Relaxed structures from a DFT study of cyclo[CH(SiCl3)CHCHCHCH] adsorbed on Si-terminated MnP-type RhSi(011) (axes b < a < c)

They can include metastable forms and reference structures, such as a clean host or a free molecule. Learned potentials proposed many of the starting structures, and made any amorphous part.

A slab (C5Cl3H5Rh48Si49), relaxed in rev-vdW-DF2 with the first 48 atoms held:
110
Lattice="13.2151 0 0 -5.5688 11.9845 0 0 0 25" pbc="T T F"
Si 12.645 1.027 6
Si 5.431 1.414 6
Si 7.949 4.023 6
Si 0.735 4.41 6
Si 3.253 7.019 6
Si 9.255 7.406 6
Si -1.443 10.016 6
Si 4.559 10.403 6
Rh 10.353 0.718 6.726
Rh 1.421 2.201 6.726
Rh 5.657 3.714 6.726
Rh 9.94 5.197 6.726
Rh 0.961 6.71 6.726
Rh 5.244 8.194 6.726
Rh -3.735 9.707 6.726
Rh 0.548 11.19 6.726
Rh 3.475 0.243 6.992
Rh 7.711 1.756 6.992
Rh -1.221 3.239 6.992
Rh 3.015 4.752 6.992
Rh 7.298 6.235 6.992
Rh -1.681 7.748 6.992
Rh 2.602 9.231 6.992
Rh 6.838 10.744 6.992
Si 3.701 2.543 7.718
Si 9.702 2.93 7.718
Si -0.995 5.539 7.718
Si 5.006 5.926 7.718
Si 7.524 8.535 7.718
Si 0.31 8.922 7.718
Si 2.828 11.531 7.718
Si -4.386 11.918 7.718
Si 0.161 2.173 8.795
Si 6.162 2.559 8.795
Si 8.68 5.169 8.795
Si 1.466 5.556 8.795
Si 3.984 8.165 8.795
Si -3.23 8.552 8.795
Si -0.712 11.161 8.795
Si 5.289 11.548 8.795
Rh 6.848 0.35 9.521
Rh 11.084 1.863 9.521
Rh 2.152 3.346 9.521
Rh 6.388 4.859 9.521
Rh -2.544 6.343 9.521
Rh 1.692 7.856 9.521
Rh 5.975 9.339 9.521
Rh -3.004 10.852 9.521
Rh 4.236 1.404 9.745
Rh 8.437 2.925 9.725
Rh -0.471 4.389 9.729
Rh 3.746 5.923 9.703
Rh 8.045 7.385 9.73
Rh -0.953 8.915 9.73
Rh 3.351 10.383 9.729
Rh 7.572 11.913 9.736
Si 9.129 0.709 10.471
Si 1.936 1.089 10.514
Si 4.447 3.71 10.484
Si 10.445 4.08 10.472
Si -0.272 6.698 10.471
Si 5.756 7.063 10.48
Si 8.253 9.697 10.488
Si 1.056 10.066 10.472
Si 5.59 0.424 11.646
Si 2.303 6.77 11.643
Si 11.717 0.789 11.669
Si 0.95 3.427 11.697
Si 6.922 3.807 11.703
Si 9.409 6.457 11.667
Si 4.746 9.447 11.67
Si -2.404 9.793 11.669
Rh 3.02 4.567 12.148
Rh 7.702 1.565 12.224
Rh -1.386 3.167 12.246
Rh -1.691 7.568 12.244
Rh 2.435 9.15 12.245
Rh 3.278 0.15 12.268
Rh 7.112 6.15 12.256
Rh 6.838 10.561 12.265
Rh 0.715 1.178 12.514
Rh 4.992 2.54 12.491
Rh 9.206 4.156 12.477
Rh 0.312 5.621 12.486
Rh 4.512 7.149 12.465
Rh 8.832 8.633 12.506
Rh -0.165 10.143 12.493
Rh 4.141 11.626 12.496
Si 9.929 1.955 13.011
Si -2.002 5.335 13.023
Si 0.539 7.925 13.03
Si 1.84 11.321 13.028
Si 6.521 8.305 13.056
Si -4.152 10.943 13.093
Si 2.69 2.409 13.303
Si 5.145 4.962 13.265
H 6.662 2.615 14.794
C 5.6 2.866 14.8
H 4.735 0.853 14.91
C 4.584 1.932 14.892
H 2.938 4.774 15.044
C 3.249 2.586 15.149
C 5.102 4.267 15.064
C 3.623 4.049 15.532
H 5.73 4.833 15.77
H 2.611 2.052 15.868
Si 3.439 4.361 17.362
Cl 3.95 6.307 17.78
Cl 1.488 4.051 17.927
Cl 4.648 3.113 18.459

A slab (C5Cl3H5Rh48Si49), relaxed in rev-vdW-DF2 with the first 48 atoms held:
110
Lattice="13.2151 0 0 -5.5688 11.9845 0 0 0 25" pbc="T T F"
Si 12.645 1.027 6
Si 5.431 1.414 6
Si 7.949 4.023 6
Si 0.735 4.41 6
Si 3.253 7.019 6
Si 9.255 7.406 6
Si -1.443 10.016 6
Si 4.559 10.403 6
Rh 10.353 0.718 6.726
Rh 1.421 2.201 6.726
Rh 5.657 3.714 6.726
Rh 9.94 5.197 6.726
Rh 0.961 6.71 6.726
Rh 5.244 8.194 6.726
Rh -3.735 9.707 6.726
Rh 0.548 11.19 6.726
Rh 3.475 0.243 6.992
Rh 7.711 1.756 6.992
Rh -1.221 3.239 6.992
Rh 3.015 4.752 6.992
Rh 7.298 6.235 6.992
Rh -1.681 7.748 6.992
Rh 2.602 9.231 6.992
Rh 6.838 10.744 6.992
Si 3.701 2.543 7.718
Si 9.702 2.93 7.718
Si -0.995 5.539 7.718
Si 5.006 5.926 7.718
Si 7.524 8.535 7.718
Si 0.31 8.922 7.718
Si 2.828 11.531 7.718
Si -4.386 11.918 7.718
Si 0.161 2.173 8.795
Si 6.162 2.559 8.795
Si 8.68 5.169 8.795
Si 1.466 5.556 8.795
Si 3.984 8.165 8.795
Si -3.23 8.552 8.795
Si -0.712 11.161 8.795
Si 5.289 11.548 8.795
Rh 6.848 0.35 9.521
Rh 11.084 1.863 9.521
Rh 2.152 3.346 9.521
Rh 6.388 4.859 9.521
Rh -2.544 6.343 9.521
Rh 1.692 7.856 9.521
Rh 5.975 9.339 9.521
Rh -3.004 10.852 9.521
Rh 4.226 1.395 9.732
Rh 8.446 2.925 9.737
Rh -0.474 4.379 9.717
Rh 3.743 5.924 9.729
Rh 8.054 7.386 9.732
Rh -0.953 8.927 9.697
Rh 3.349 10.381 9.728
Rh 7.567 11.911 9.729
Si -0.27 6.72 10.42
Si 9.127 0.708 10.491
Si 1.932 1.076 10.48
Si 4.431 3.708 10.475
Si 10.451 4.088 10.512
Si 5.755 7.076 10.477
Si 8.249 9.696 10.472
Si 1.06 10.06 10.492
Si 0.91 3.422 11.647
Si 5.625 0.453 11.679
Si 11.696 0.805 11.672
Si 7.027 3.789 11.675
Si 9.495 6.423 11.724
Si 2.259 6.819 11.717
Si 4.723 9.459 11.669
Si -2.375 9.78 11.651
Rh -1.664 7.573 12.131
Rh 3.005 4.574 12.234
Rh 6.837 10.569 12.248
Rh 3.319 0.168 12.259
Rh 7.715 1.575 12.268
Rh -1.397 3.168 12.254
Rh 0.295 5.59 12.344
Rh 7.147 6.163 12.254
Rh 2.433 9.152 12.257
Rh 0.718 1.161 12.502
Rh 5.016 2.643 12.496
Rh 9.246 4.181 12.524
Rh 4.531 7.157 12.491
Rh 8.843 8.624 12.482
Rh -0.165 10.127 12.488
Rh 4.145 11.636 12.512
Si 2.716 2.345 13.042
Si 5.239 4.952 13.021
Si 6.535 8.335 13.024
Si -4.147 10.927 13.031
Si 9.945 1.963 13.082
Si 1.832 11.302 13.068
Si -1.931 5.368 13.303
Si 0.471 7.889 13.296
H 0.55 5.307 14.508
C -1.547 5.708 15.202
C 0.265 7.408 15.197
C 0.005 5.875 15.31
C -2.042 7.064 15.581
C -1.056 7.987 15.592
H -1.963 4.884 15.805
H -3.095 7.274 15.775
H 1.125 7.777 15.777
H -1.199 9.051 15.79
Cl 0.456 3.027 16.632
Si 0.745 5.057 16.818
Cl 2.769 5.425 16.836
Cl -0.066 5.687 18.59

A slab (C5Cl3H5Rh48Si49), relaxed in rev-vdW-DF2 with the first 48 atoms held:
110
Lattice="13.2151 0 0 -5.5688 11.9845 0 0 0 25" pbc="T T F"
Si 12.645 1.027 6
Si 5.431 1.414 6
Si 7.949 4.023 6
Si 0.735 4.41 6
Si 3.253 7.019 6
Si 9.255 7.406 6
Si -1.443 10.016 6
Si 4.559 10.403 6
Rh 10.353 0.718 6.726
Rh 1.421 2.201 6.726
Rh 5.657 3.714 6.726
Rh 9.94 5.197 6.726
Rh 0.961 6.71 6.726
Rh 5.244 8.194 6.726
Rh -3.735 9.707 6.726
Rh 0.548 11.19 6.726
Rh 3.475 0.243 6.992
Rh 7.711 1.756 6.992
Rh -1.221 3.239 6.992
Rh 3.015 4.752 6.992
Rh 7.298 6.235 6.992
Rh -1.681 7.748 6.992
Rh 2.602 9.231 6.992
Rh 6.838 10.744 6.992
Si 3.701 2.543 7.718
Si 9.702 2.93 7.718
Si -0.995 5.539 7.718
Si 5.006 5.926 7.718
Si 7.524 8.535 7.718
Si 0.31 8.922 7.718
Si 2.828 11.531 7.718
Si -4.386 11.918 7.718
Si 0.161 2.173 8.795
Si 6.162 2.559 8.795
Si 8.68 5.169 8.795
Si 1.466 5.556 8.795
Si 3.984 8.165 8.795
Si -3.23 8.552 8.795
Si -0.712 11.161 8.795
Si 5.289 11.548 8.795
Rh 6.848 0.35 9.521
Rh 11.084 1.863 9.521
Rh 2.152 3.346 9.521
Rh 6.388 4.859 9.521
Rh -2.544 6.343 9.521
Rh 1.692 7.856 9.521
Rh 5.975 9.339 9.521
Rh -3.004 10.852 9.521
Rh 4.225 1.396 9.718
Rh 8.441 2.922 9.73
Rh -0.462 4.393 9.731
Rh 8.052 7.388 9.727
Rh -0.95 8.914 9.731
Rh 3.353 10.384 9.737
Rh 7.573 11.912 9.738
Rh 3.737 5.909 9.768
Si 9.127 0.71 10.477
Si 1.942 1.086 10.486
Si 4.404 3.721 10.495
Si 10.454 4.076 10.476
Si -0.271 6.706 10.46
Si 5.781 7.064 10.472
Si 8.255 9.695 10.491
Si 1.065 10.064 10.485
Si 5.616 0.431 11.647
Si 2.315 6.804 11.628
Si 11.72 0.783 11.671
Si 0.992 3.41 11.685
Si 6.985 3.805 11.686
Si 9.435 6.452 11.664
Si 4.761 9.446 11.676
Si -2.382 9.768 11.669
Rh 3.317 0.137 12.229
Rh 7.704 1.578 12.243
Rh -1.36 3.153 12.245
Rh 7.148 6.147 12.253
Rh -1.677 7.559 12.255
Rh 2.458 9.149 12.274
Rh 6.85 10.559 12.273
Rh 5 2.601 12.395
Rh 2.984 4.644 12.398
Rh 4.556 7.14 12.441
Rh 0.736 1.16 12.488
Rh 9.24 4.152 12.495
Rh 0.317 5.622 12.455
Rh 8.846 8.626 12.507
Rh -0.145 10.14 12.504
Rh 4.144 11.627 12.495
Si 9.946 1.948 13.027
Si -1.978 5.322 13.026
Si 0.549 7.929 13.034
Si 1.847 11.33 13.042
Si 6.538 8.302 13.062
Si -4.132 10.931 13.073
Si 2.783 2.252 13.276
Si 5.31 4.879 13.266
C 2.296 4.355 14.64
H 1.227 4.586 14.665
C 3.298 5.326 14.664
H 3.094 6.4 14.697
C 2.816 2.999 15.047
H 4.998 2.55 15.138
C 4.633 4.738 15.069
C 4.276 3.291 15.538
H 2.175 2.484 15.779
H 5.174 5.353 15.804
Si 4.387 3.139 17.397
Cl 3.9 1.232 17.978
Cl 6.296 3.561 18.023
Cl 3.091 4.457 18.298
